Relaxed structures from a DFT study of S at the Σ3 (110) twist grain boundary in bcc Mo

They can include metastable forms and reference structures, such as a clean host or a free molecule. Learned potentials proposed many of the starting structures, and made any amorphous part.

A periodic cell (156 Mo and 1 S atoms), relaxed in r2SCAN with the first 24 atoms held:
157
Lattice="7.7178 5.4573 0 -7.7178 5.4573 0 -1.2939 -1.0299 29.1011" pbc="T T T"
Mo -3.859 4.106 0.008
Mo 3.859 4.106 0.008
Mo -3.859 6.834 0.008
Mo 3.859 6.834 0.008
Mo -1.278 2.285 0.075
Mo 1.276 3.164 0.08
Mo -1.278 5.014 0.075
Mo 6.44 5.014 0.075
Mo -6.442 5.892 0.08
Mo 1.276 5.893 0.08
Mo -1.278 7.742 0.075
Mo 1.276 8.621 0.08
Mo -3.873 1.317 26.81
Mo 1.288 2.204 26.816
Mo -3.873 4.046 26.81
Mo 3.845 4.046 26.81
Mo -6.43 4.932 26.816
Mo 1.288 4.933 26.816
Mo -3.873 6.774 26.81
Mo 1.288 7.661 26.816
Mo -1.293 0.379 26.88
Mo -1.293 3.108 26.88
Mo -1.293 5.836 26.88
Mo -1.293 8.565 26.88
Mo 0.002 1.373 2.276
Mo 2.575 2.286 2.262
Mo -2.573 3.192 2.263
Mo 0.001 4.101 2.275
Mo -5.142 5.016 2.262
Mo 2.577 5.015 2.262
Mo -2.573 5.92 2.262
Mo 5.145 5.92 2.262
Mo 0.002 6.83 2.275
Mo 2.576 7.744 2.261
Mo -2.573 8.649 2.262
Mo 0 9.558 2.275
Mo -1.286 2.297 4.481
Mo 1.29 3.201 4.481
Mo -3.858 4.112 4.475
Mo 3.861 4.112 4.474
Mo -1.285 5.025 4.482
Mo 6.432 5.026 4.481
Mo -6.429 5.928 4.481
Mo 1.289 5.929 4.48
Mo -3.857 6.842 4.475
Mo 3.861 6.842 4.477
Mo -1.286 7.753 4.483
Mo 1.29 8.658 4.481
Mo 0.002 1.394 6.7
Mo 2.577 2.302 6.7
Mo -2.572 3.214 6.703
Mo 0 4.125 6.7
Mo -5.14 5.029 6.704
Mo 2.58 5.034 6.701
Mo -2.574 5.943 6.702
Mo 5.146 5.94 6.698
Mo 0.003 6.854 6.702
Mo 2.579 7.76 6.702
Mo -2.572 8.673 6.699
Mo 0.002 9.578 6.701
Mo -1.286 2.318 8.919
Mo 1.292 3.225 8.911
Mo -3.853 4.132 8.93
Mo 3.863 4.133 8.923
Mo -1.293 5.047 8.922
Mo 6.436 5.048 8.926
Mo -6.431 5.945 8.918
Mo 1.291 5.958 8.916
Mo -3.855 6.856 8.923
Mo 3.871 6.872 8.923
Mo -1.291 7.768 8.923
Mo 1.29 8.677 8.924
Mo 0.005 1.427 11.133
Mo 2.583 2.303 11.114
Mo -0.021 4.172 11.095
Mo -5.137 5.035 11.142
Mo 2.608 5.087 11.106
Mo 5.161 5.967 11.139
Mo 0 6.874 11.137
Mo -2.573 8.681 11.131
Mo -0.007 9.586 11.12
Mo -2.562 3.226 11.174
Mo -2.585 5.956 11.172
Mo 2.585 7.784 11.153
Mo 1.352 3.405 13.142
Mo 6.421 5.04 13.341
Mo -6.486 5.84 13.276
Mo -1.281 7.796 13.348
Mo -1.275 2.336 13.378
Mo -3.87 4.138 13.434
Mo 3.908 4.165 13.369
Mo -1.271 5.074 13.367
Mo 1.287 5.997 13.356
Mo -3.858 6.879 13.421
Mo 3.877 6.856 13.424
Mo 1.277 8.652 13.366
S 1.259 2.035 14.901
Mo -0.016 3.997 15.693
Mo -2.588 4.892 15.736
Mo 5.105 4.899 15.742
Mo -0.011 6.702 15.696
Mo -2.536 7.582 15.744
Mo -0.006 9.341 15.699
Mo -2.671 2.216 15.76
Mo -5.163 3.052 15.757
Mo 2.842 3.254 15.849
Mo -5.132 5.733 15.789
Mo 2.55 5.851 15.751
Mo -0.398 1.003 15.882
Mo 1.259 2.166 17.963
Mo -1.311 3.071 17.967
Mo -3.884 3.993 17.984
Mo -6.464 4.895 17.975
Mo 1.268 4.894 17.96
Mo -1.296 5.786 17.962
Mo -3.876 6.719 17.966
Mo 3.822 6.724 17.988
Mo 1.262 7.623 17.979
Mo -1.296 8.517 17.973
Mo -1.36 0.317 18.077
Mo 3.869 4.009 18.051
Mo -0.017 1.272 20.195
Mo -2.597 2.192 20.206
Mo -5.167 3.088 20.189
Mo 2.549 3.078 20.187
Mo -0.018 3.993 20.174
Mo -2.59 4.908 20.18
Mo 5.121 4.902 20.227
Mo -5.165 5.814 20.181
Mo 2.544 5.818 20.204
Mo -0.02 6.719 20.182
Mo -2.582 7.622 20.199
Mo -0.015 9.445 20.203
Mo -1.3 0.37 22.426
Mo -3.876 1.285 22.417
Mo 1.269 2.184 22.411
Mo -1.302 3.1 22.418
Mo -3.875 4.014 22.414
Mo 3.843 4.008 22.417
Mo -6.449 4.912 22.413
Mo 1.268 4.913 22.411
Mo -1.298 5.82 22.419
Mo -3.872 6.736 22.41
Mo 1.268 7.641 22.419
Mo -1.299 8.548 22.421
Mo -0.013 1.292 24.63
Mo -2.582 2.197 24.629
Mo -5.157 3.11 24.616
Mo 2.559 3.109 24.618
Mo -7.73 4.021 24.631
Mo -0.012 4.019 24.63
Mo -2.581 4.924 24.627
Mo 5.136 4.922 24.628
Mo -5.158 5.839 24.618
Mo 2.559 5.838 24.619
Mo -0.013 6.748 24.627
Mo -2.581 7.65 24.628

A periodic cell (155 Mo and 1 S atoms), relaxed in r2SCAN with the first 24 atoms held:
156
Lattice="7.7178 5.4573 0 -7.7178 5.4573 0 -1.2939 -1.0299 29.1011" pbc="T T T"
Mo -3.859 4.106 0.008
Mo 3.859 4.106 0.008
Mo -3.859 6.834 0.008
Mo 3.859 6.834 0.008
Mo -1.278 2.285 0.075
Mo 1.276 3.164 0.08
Mo -1.278 5.014 0.075
Mo 6.44 5.014 0.075
Mo -6.442 5.892 0.08
Mo 1.276 5.893 0.08
Mo -1.278 7.742 0.075
Mo 1.276 8.621 0.08
Mo -3.873 1.317 26.81
Mo 1.288 2.204 26.816
Mo -3.873 4.046 26.81
Mo 3.845 4.046 26.81
Mo -6.43 4.932 26.816
Mo 1.288 4.933 26.816
Mo -3.873 6.774 26.81
Mo 1.288 7.661 26.816
Mo -1.293 0.379 26.88
Mo -1.293 3.108 26.88
Mo -1.293 5.836 26.88
Mo -1.293 8.565 26.88
Mo -0.007 1.373 2.289
Mo 2.568 2.286 2.276
Mo -2.581 3.191 2.275
Mo -0.007 4.1 2.288
Mo -5.15 5.015 2.277
Mo 2.568 5.015 2.276
Mo -2.581 5.92 2.276
Mo 5.138 5.92 2.275
Mo -0.007 6.829 2.288
Mo 2.568 7.743 2.277
Mo -2.581 8.648 2.277
Mo -0.007 9.557 2.289
Mo -1.3 2.295 4.508
Mo 1.276 3.199 4.507
Mo -3.871 4.111 4.502
Mo 3.847 4.112 4.5
Mo -1.301 5.023 4.507
Mo 6.417 5.022 4.507
Mo -6.443 5.926 4.506
Mo 1.274 5.926 4.508
Mo -3.872 6.84 4.502
Mo 3.847 6.84 4.501
Mo -1.3 7.751 4.508
Mo 1.275 8.655 4.507
Mo -0.02 1.391 6.735
Mo 2.557 2.301 6.736
Mo -2.594 3.212 6.738
Mo -0.019 4.12 6.743
Mo -5.162 5.029 6.741
Mo 2.555 5.031 6.741
Mo -2.593 5.939 6.739
Mo 5.124 5.94 6.737
Mo -0.019 6.847 6.74
Mo 2.556 7.758 6.741
Mo -2.594 8.668 6.737
Mo -0.018 9.575 6.739
Mo -1.313 2.316 8.974
Mo 1.26 3.22 8.964
Mo -3.883 4.13 8.979
Mo 3.831 4.127 8.97
Mo -1.315 5.041 8.978
Mo 6.408 5.043 8.964
Mo 1.26 5.946 8.975
Mo -6.454 5.951 8.967
Mo -3.883 6.855 8.977
Mo 3.834 6.859 8.976
Mo -1.313 7.767 8.974
Mo 1.261 8.669 8.972
Mo -0.022 1.411 11.179
Mo 2.542 2.32 11.206
Mo -2.605 3.232 11.216
Mo -0.045 4.141 11.208
Mo -5.169 5.045 11.197
Mo 2.539 5.047 11.199
Mo -2.602 5.949 11.219
Mo 5.114 5.951 11.186
Mo -0.047 6.851 11.208
Mo 2.548 7.781 11.202
Mo -2.6 8.688 11.181
Mo -0.025 9.6 11.179
Mo -1.294 2.331 13.373
Mo 1.224 3.248 13.408
Mo 3.837 4.122 13.444
Mo 6.42 5.081 13.375
Mo -6.457 5.954 13.405
Mo 1.245 5.955 13.39
Mo -3.928 6.889 13.385
Mo -1.306 7.828 13.397
Mo 1.245 8.684 13.381
Mo -3.896 4.108 13.485
Mo -1.38 5.088 13.544
Mo 3.838 6.843 13.45
Mo -0.027 1.303 15.673
Mo -5.17 3.016 15.741
Mo 2.579 3.05 15.742
Mo -0.005 4.05 15.692
Mo 5.127 4.92 15.731
Mo -5.108 5.762 15.749
Mo 2.58 5.774 15.741
Mo 0.064 6.795 15.696
Mo -2.582 7.565 15.735
Mo -0.017 9.503 15.675
Mo -2.603 2.185 15.759
S -2.698 5.038 15.88
Mo -1.29 0.352 17.934
Mo 1.282 2.177 17.93
Mo -1.269 3.063 17.933
Mo -3.839 4.007 17.916
Mo 3.862 3.998 17.935
Mo -6.433 4.913 17.925
Mo 1.285 4.909 17.938
Mo -1.292 5.806 17.915
Mo 3.862 6.722 17.943
Mo -1.291 8.547 17.925
Mo -3.87 6.754 17.973
Mo 1.286 7.647 17.956
Mo -0.008 1.283 20.143
Mo -2.577 2.193 20.158
Mo -5.151 3.096 20.159
Mo 2.577 3.088 20.153
Mo 0 4.009 20.152
Mo -2.567 4.916 20.153
Mo 5.147 4.919 20.159
Mo -5.153 5.818 20.162
Mo 2.571 5.818 20.152
Mo 0 6.737 20.152
Mo -2.566 7.646 20.161
Mo -0.004 9.465 20.154
Mo -1.29 0.377 22.393
Mo -3.862 1.29 22.386
Mo 1.279 2.191 22.386
Mo -1.289 3.105 22.396
Mo -3.861 4.017 22.389
Mo 3.857 4.016 22.388
Mo -6.436 4.92 22.384
Mo 1.277 4.921 22.384
Mo -1.29 5.831 22.396
Mo -3.86 6.744 22.391
Mo 1.281 7.648 22.389
Mo -1.287 8.56 22.391
Mo -0.006 1.295 24.614
Mo -2.575 2.198 24.616
Mo -5.151 3.113 24.602
Mo 2.566 3.114 24.602
Mo -7.726 4.025 24.617
Mo -0.007 4.024 24.615
Mo -2.575 4.927 24.613
Mo 5.143 4.928 24.614
Mo -5.152 5.843 24.605
Mo 2.567 5.841 24.606
Mo -0.006 6.753 24.613
Mo -2.576 7.655 24.617

A periodic cell (155 Mo and 1 S atoms), relaxed in r2SCAN with the first 24 atoms held:
156
Lattice="7.7178 5.4573 0 -7.7178 5.4573 0 -1.2939 -1.0299 29.1011" pbc="T T T"
Mo -3.859 4.106 0.008
Mo 3.859 4.106 0.008
Mo -3.859 6.834 0.008
Mo 3.859 6.834 0.008
Mo -1.278 2.285 0.075
Mo 1.276 3.164 0.08
Mo -1.278 5.014 0.075
Mo 6.44 5.014 0.075
Mo -6.442 5.892 0.08
Mo 1.276 5.893 0.08
Mo -1.278 7.742 0.075
Mo 1.276 8.621 0.08
Mo -3.873 1.317 26.81
Mo 1.288 2.204 26.816
Mo -3.873 4.046 26.81
Mo 3.845 4.046 26.81
Mo -6.43 4.932 26.816
Mo 1.288 4.933 26.816
Mo -3.873 6.774 26.81
Mo 1.288 7.661 26.816
Mo -1.293 0.379 26.88
Mo -1.293 3.108 26.88
Mo -1.293 5.836 26.88
Mo -1.293 8.565 26.88
Mo -0.001 1.352 2.29
Mo 2.573 2.266 2.274
Mo -2.576 3.17 2.277
Mo 0 4.079 2.288
Mo -5.145 4.995 2.277
Mo 2.573 4.995 2.277
Mo -2.575 5.898 2.276
Mo 5.144 5.899 2.275
Mo -0.002 6.809 2.291
Mo 2.573 7.723 2.277
Mo -2.576 8.628 2.277
Mo -0.001 9.536 2.287
Mo -1.291 2.255 4.506
Mo 1.285 3.161 4.508
Mo -3.862 4.072 4.502
Mo 3.856 4.074 4.5
Mo -1.292 4.984 4.508
Mo 6.426 4.985 4.508
Mo -6.434 5.887 4.503
Mo 1.285 5.888 4.506
Mo -3.863 6.801 4.503
Mo 3.855 6.801 4.502
Mo -1.291 7.713 4.506
Mo 1.285 8.617 4.508
Mo -0.004 1.337 6.741
Mo 2.57 2.242 6.737
Mo -2.581 3.155 6.736
Mo -0.005 4.063 6.736
Mo -5.147 4.974 6.743
Mo 2.569 4.972 6.744
Mo -2.58 5.88 6.737
Mo 5.138 5.884 6.74
Mo -0.006 6.791 6.737
Mo 2.57 7.7 6.743
Mo -2.583 8.61 6.741
Mo -0.005 9.519 6.739
Mo -1.29 2.241 8.967
Mo 1.285 3.142 8.965
Mo -3.869 4.056 8.974
Mo 3.853 4.055 8.973
Mo -1.299 4.964 8.97
Mo 6.421 4.965 8.968
Mo -6.439 5.866 8.972
Mo 1.283 5.864 8.962
Mo -3.868 6.785 8.974
Mo 3.856 6.787 8.982
Mo -1.302 7.692 8.965
Mo 1.272 8.593 8.972
Mo -0.012 1.315 11.185
Mo 2.566 2.231 11.178
Mo -2.604 3.11 11.197
Mo -0.024 4.052 11.203
Mo -5.159 4.954 11.192
Mo 2.566 4.956 11.207
Mo -2.577 5.844 11.221
Mo 5.141 5.856 11.2
Mo 0.001 6.801 11.157
Mo 2.564 7.675 11.198
Mo -2.576 8.59 11.209
Mo -0.014 9.504 11.192
S -1.17 5.055 13.223
Mo -1.262 2.258 13.363
Mo 1.305 3.062 13.395
Mo -3.879 4.064 13.442
Mo 6.443 4.972 13.396
Mo -6.454 5.823 13.39
Mo 1.232 5.803 13.38
Mo -3.927 6.811 13.444
Mo -1.286 7.612 13.392
Mo 1.266 8.549 13.389
Mo 3.867 4.067 13.463
Mo 3.874 6.779 13.461
Mo -2.49 5.025 15.593
Mo 0.013 1.345 15.678
Mo -2.567 2.269 15.749
Mo -5.091 3.19 15.729
Mo 0.037 4.073 15.653
Mo -5.114 5.897 15.747
Mo 2.592 5.9 15.728
Mo 0.058 6.841 15.737
Mo -2.565 7.761 15.742
Mo 0.011 9.54 15.68
Mo 2.605 3.167 15.762
Mo 5.148 5.01 15.758
Mo -1.266 0.433 17.945
Mo 1.299 2.264 17.933
Mo -1.265 3.17 17.917
Mo -3.822 4.08 17.92
Mo -6.409 4.988 17.933
Mo 1.298 4.984 17.933
Mo -1.268 5.888 17.916
Mo -3.822 6.789 17.924
Mo 1.303 7.717 17.922
Mo 3.873 4.081 17.954
Mo 3.87 6.806 17.95
Mo -1.268 8.627 17.951
Mo 0.012 4.068 20.147
Mo 0.013 6.792 20.15
Mo 0.012 1.339 20.15
Mo -2.556 2.253 20.152
Mo 2.587 3.148 20.155
Mo -5.129 3.158 20.162
Mo -2.552 4.979 20.15
Mo 5.16 4.981 20.163
Mo -5.132 5.881 20.153
Mo 2.582 5.888 20.158
Mo -2.557 7.704 20.155
Mo 0.015 9.52 20.155
Mo -1.279 0.416 22.396
Mo -3.85 1.328 22.392
Mo 1.29 2.231 22.387
Mo -1.278 3.143 22.395
Mo -3.851 4.056 22.385
Mo 3.866 4.056 22.39
Mo -6.426 4.963 22.387
Mo 1.291 4.959 22.388
Mo -1.28 5.871 22.395
Mo -3.85 6.783 22.389
Mo 1.29 7.689 22.39
Mo -1.278 8.6 22.396
Mo -0.001 1.316 24.614
Mo -2.57 2.22 24.614
Mo -5.146 3.136 24.603
Mo 2.573 3.135 24.603
Mo -7.72 4.046 24.616
Mo -0.001 4.045 24.614
Mo -2.569 4.949 24.615
Mo 5.149 4.948 24.614
Mo -5.145 5.863 24.601
Mo 2.572 5.863 24.604
Mo 0 6.773 24.615
Mo -2.57 7.677 24.614

A slab (156 Mo and 1 S atoms), relaxed in r2SCAN with the first 24 atoms held:
157
Lattice="7.7178 5.4573 0 -7.7178 5.4573 0 0 0 39.62" pbc="T T F"
Mo 1.286 2.173 17.513
Mo -3.873 4.019 17.513
Mo 3.845 4.019 17.513
Mo -6.432 4.901 17.513
Mo 1.286 4.902 17.513
Mo -3.873 6.747 17.513
Mo 3.845 6.748 17.513
Mo 1.286 7.63 17.513
Mo -1.294 3.096 17.575
Mo -1.294 5.824 17.575
Mo 6.424 5.825 17.575
Mo -1.294 8.553 17.575
Mo 2.565 3.096 19.814
Mo -5.153 5.824 19.814
Mo 2.565 5.825 19.814
Mo 2.565 8.553 19.814
Mo -0.017 2.171 19.882
Mo -2.57 4.021 19.882
Mo 5.148 4.021 19.882
Mo -0.017 4.9 19.882
Mo -2.57 6.75 19.882
Mo 5.148 6.75 19.882
Mo -0.017 7.628 19.882
Mo -0.017 10.357 19.882
Mo -0.008 1.278 6.5
Mo -2.58 2.185 6.5
Mo 2.565 3.096 6.501
Mo -0.008 4.007 6.5
Mo -2.579 4.914 6.5
Mo 5.138 4.913 6.5
Mo -5.152 5.825 6.501
Mo 2.565 5.825 6.501
Mo -0.008 6.736 6.5
Mo -2.579 7.642 6.5
Mo 2.565 8.553 6.501
Mo -0.008 9.464 6.5
Mo 1.279 2.186 8.619
Mo -1.294 3.096 8.621
Mo -3.866 4.006 8.619
Mo 3.852 4.006 8.619
Mo -6.439 4.915 8.619
Mo 1.279 4.915 8.619
Mo -1.294 5.825 8.621
Mo 6.424 5.825 8.621
Mo -3.866 6.734 8.619
Mo 3.852 6.734 8.619
Mo 1.279 7.644 8.619
Mo -1.294 8.553 8.621
Mo -0.008 1.277 10.858
Mo -2.579 2.187 10.858
Mo 2.565 3.096 10.859
Mo -0.009 4.005 10.858
Mo -2.579 4.915 10.858
Mo 5.139 4.915 10.858
Mo -5.153 5.825 10.859
Mo 2.565 5.825 10.859
Mo -0.009 6.734 10.858
Mo -2.579 7.644 10.858
Mo 2.565 8.553 10.859
Mo -0.008 9.462 10.858
Mo 1.277 2.183 13.091
Mo -1.293 3.096 13.097
Mo -3.865 4.008 13.091
Mo 3.853 4.008 13.091
Mo -6.441 4.912 13.091
Mo 1.277 4.912 13.091
Mo -1.294 5.825 13.097
Mo 6.424 5.825 13.097
Mo -3.864 6.737 13.091
Mo 3.853 6.737 13.09
Mo 1.277 7.641 13.091
Mo -1.294 8.553 13.097
Mo -0.009 1.279 15.316
Mo -2.578 2.184 15.316
Mo 2.565 3.096 15.305
Mo -0.009 4.008 15.316
Mo -2.578 4.913 15.316
Mo 5.14 4.913 15.316
Mo -5.152 5.825 15.305
Mo 2.565 5.825 15.305
Mo -0.009 6.737 15.316
Mo -2.578 7.641 15.316
Mo 2.565 8.553 15.304
Mo -0.009 9.465 15.316
Mo 1.281 1.279 22.078
Mo -1.293 3.096 22.092
Mo 1.281 4.008 22.077
Mo -3.869 4.913 22.079
Mo 3.85 4.913 22.078
Mo -1.294 5.825 22.088
Mo 6.424 5.825 22.088
Mo 1.282 6.736 22.08
Mo -3.868 7.642 22.077
Mo 3.85 7.642 22.077
Mo -1.294 8.553 22.092
Mo 1.281 9.465 22.077
Mo -0.006 2.184 24.303
Mo 2.565 3.096 24.299
Mo -2.581 4.009 24.305
Mo 5.136 4.008 24.303
Mo -0.006 4.913 24.307
Mo -5.152 5.823 24.298
Mo 2.565 5.826 24.298
Mo -2.581 6.736 24.307
Mo 5.136 6.737 24.308
Mo -0.006 7.64 24.305
Mo 2.565 8.553 24.302
Mo -0.005 10.37 24.308
Mo 1.282 1.277 26.538
Mo -1.295 3.097 26.538
Mo 1.278 4.006 26.531
Mo -3.867 4.914 26.539
Mo 3.849 4.915 26.538
Mo -1.294 5.825 26.535
Mo 6.424 5.825 26.529
Mo 1.28 6.735 26.539
Mo -3.865 7.643 26.531
Mo 3.851 7.648 26.534
Mo -1.292 8.552 26.538
Mo 1.28 9.459 26.534
Mo -0.014 2.179 28.753
Mo 2.565 3.096 28.766
Mo -2.579 4.007 28.771
Mo 5.145 4.013 28.753
Mo -0.007 4.917 28.767
Mo -5.158 5.813 28.756
Mo 2.571 5.837 28.756
Mo -2.58 6.733 28.767
Mo 5.139 6.739 28.769
Mo -0.008 7.642 28.771
Mo 2.565 8.553 28.773
Mo -0.009 10.368 28.769
Mo 1.273 1.266 31.001
Mo -1.285 3.107 31.023
Mo 1.298 3.993 30.957
Mo -3.864 4.922 31.03
Mo 3.858 4.926 31.001
Mo -1.293 5.825 31.008
Mo 6.424 5.825 31.004
Mo 1.276 6.727 31.03
Mo -3.885 7.656 30.957
Mo 3.86 7.662 31.02
Mo -1.303 8.543 31.023
Mo 1.27 9.445 31.019
Mo -0.003 2.181 33.132
Mo 2.565 3.096 33.086
Mo 5.134 4.011 33.131
Mo -5.161 5.822 33.13
Mo 2.574 5.827 33.13
Mo 5.157 6.772 33.127
Mo 2.565 8.554 33.144
Mo -0.026 10.335 33.127
Mo -2.572 4.019 33.221
Mo 0.066 4.861 33.156
Mo -2.654 6.787 33.156
Mo -0.016 7.63 33.221
S -1.287 5.834 34.86

A slab (155 Mo and 1 S atoms), relaxed in r2SCAN with the first 24 atoms held:
156
Lattice="7.7178 5.4573 0 -7.7178 5.4573 0 0 0 39.62" pbc="T T F"
Mo 1.286 2.173 17.513
Mo -3.873 4.019 17.513
Mo 3.845 4.019 17.513
Mo -6.432 4.901 17.513
Mo 1.286 4.902 17.513
Mo -3.873 6.747 17.513
Mo 3.845 6.748 17.513
Mo 1.286 7.63 17.513
Mo -1.294 3.096 17.575
Mo -1.294 5.824 17.575
Mo 6.424 5.825 17.575
Mo -1.294 8.553 17.575
Mo 2.565 3.096 19.814
Mo -5.153 5.824 19.814
Mo 2.565 5.825 19.814
Mo 2.565 8.553 19.814
Mo -0.017 2.171 19.882
Mo -2.57 4.021 19.882
Mo 5.148 4.021 19.882
Mo -0.017 4.9 19.882
Mo -2.57 6.75 19.882
Mo 5.148 6.75 19.882
Mo -0.017 7.628 19.882
Mo -0.017 10.357 19.882
Mo -0.009 1.28 6.5
Mo -2.581 2.187 6.5
Mo 2.564 3.098 6.501
Mo -0.009 4.009 6.5
Mo -2.581 4.915 6.5
Mo 5.137 4.915 6.5
Mo -5.154 5.827 6.501
Mo 2.564 5.826 6.501
Mo -0.009 6.738 6.5
Mo -2.581 7.644 6.5
Mo 2.564 8.555 6.501
Mo -0.009 9.466 6.5
Mo 1.278 2.188 8.619
Mo -1.295 3.098 8.621
Mo -3.867 4.007 8.619
Mo 3.85 4.007 8.619
Mo -6.44 4.917 8.619
Mo 1.277 4.917 8.619
Mo -1.295 5.826 8.621
Mo 6.423 5.826 8.621
Mo -3.867 6.736 8.619
Mo 3.85 6.736 8.619
Mo 1.278 7.645 8.619
Mo -1.295 8.555 8.621
Mo -0.01 1.278 10.858
Mo -2.58 2.188 10.858
Mo 2.564 3.097 10.859
Mo -0.009 4.006 10.858
Mo -2.58 4.917 10.858
Mo 5.138 4.917 10.858
Mo -5.153 5.826 10.859
Mo 2.564 5.826 10.859
Mo -0.01 6.735 10.858
Mo -2.58 7.645 10.858
Mo 2.564 8.555 10.859
Mo -0.009 9.464 10.858
Mo 1.277 2.184 13.091
Mo -1.294 3.097 13.097
Mo -3.865 4.009 13.091
Mo 3.853 4.009 13.091
Mo -6.441 4.913 13.09
Mo 1.276 4.913 13.091
Mo -1.294 5.826 13.097
Mo 6.424 5.825 13.097
Mo -3.865 6.738 13.091
Mo 3.853 6.738 13.09
Mo 1.277 7.642 13.091
Mo -1.294 8.554 13.097
Mo -0.009 1.28 15.316
Mo -2.579 2.185 15.315
Mo 2.565 3.097 15.304
Mo -0.009 4.008 15.316
Mo -2.578 4.913 15.316
Mo 5.139 4.913 15.316
Mo -5.153 5.825 15.305
Mo 2.565 5.825 15.305
Mo -0.01 6.737 15.316
Mo -2.579 7.642 15.316
Mo 2.565 8.554 15.304
Mo -0.009 9.466 15.316
Mo 1.282 1.278 22.08
Mo -1.293 3.095 22.093
Mo 1.28 4.007 22.074
Mo -3.868 4.912 22.08
Mo 3.851 4.913 22.081
Mo -1.292 5.826 22.087
Mo 6.425 5.824 22.087
Mo 1.283 6.735 22.081
Mo -3.869 7.64 22.077
Mo 3.851 7.64 22.078
Mo -1.293 8.553 22.092
Mo 1.282 9.464 22.076
Mo -0.007 2.183 24.304
Mo 2.567 3.097 24.303
Mo -2.58 4.011 24.3
Mo 5.137 4.009 24.303
Mo -0.007 4.912 24.311
Mo -5.153 5.822 24.3
Mo 2.564 5.821 24.294
Mo -2.583 6.736 24.308
Mo 5.134 6.738 24.308
Mo -0.004 7.642 24.306
Mo 2.566 8.553 24.303
Mo -0.007 10.371 24.307
Mo 1.281 1.274 26.536
Mo -1.298 3.092 26.541
Mo 1.281 4.003 26.532
Mo -3.869 4.912 26.54
Mo 3.854 4.921 26.542
Mo -1.293 5.826 26.532
Mo 6.43 5.819 26.537
Mo 1.283 6.735 26.539
Mo -3.866 7.644 26.53
Mo 3.852 7.642 26.522
Mo -1.292 8.553 26.536
Mo 1.279 9.462 26.543
Mo -0.005 2.189 28.76
Mo 2.561 3.089 28.764
Mo -2.581 4.013 28.759
Mo 5.133 3.997 28.757
Mo -0.007 4.916 28.761
Mo -5.151 5.835 28.756
Mo 2.561 5.824 28.757
Mo -2.577 6.736 28.768
Mo 5.142 6.733 28.782
Mo -0.013 7.637 28.761
Mo 2.554 8.557 28.774
Mo -0.011 10.376 28.773
Mo 1.259 1.258 31.021
Mo -1.279 3.11 31.01
Mo 1.278 4.008 30.999
Mo -3.873 4.914 31.014
Mo 3.847 4.899 31
Mo -1.296 5.834 31.005
Mo 6.426 5.816 30.999
Mo 1.272 6.737 31.021
Mo -3.869 7.637 30.997
Mo 3.885 7.618 30.985
Mo -1.282 8.577 31.017
Mo 1.302 9.449 30.966
Mo -0.036 2.233 33.1
Mo 2.588 3.108 33.132
Mo 5.061 3.978 33.114
Mo -2.588 4.061 33.109
Mo -0.018 4.903 33.139
Mo -5.205 5.831 33.127
Mo 2.521 5.811 33.114
Mo -2.575 6.744 33.135
Mo 5.107 6.759 33.067
Mo -0.025 7.718 33.127
Mo 2.642 8.492 33.14
S 0.94 9.717 34.287
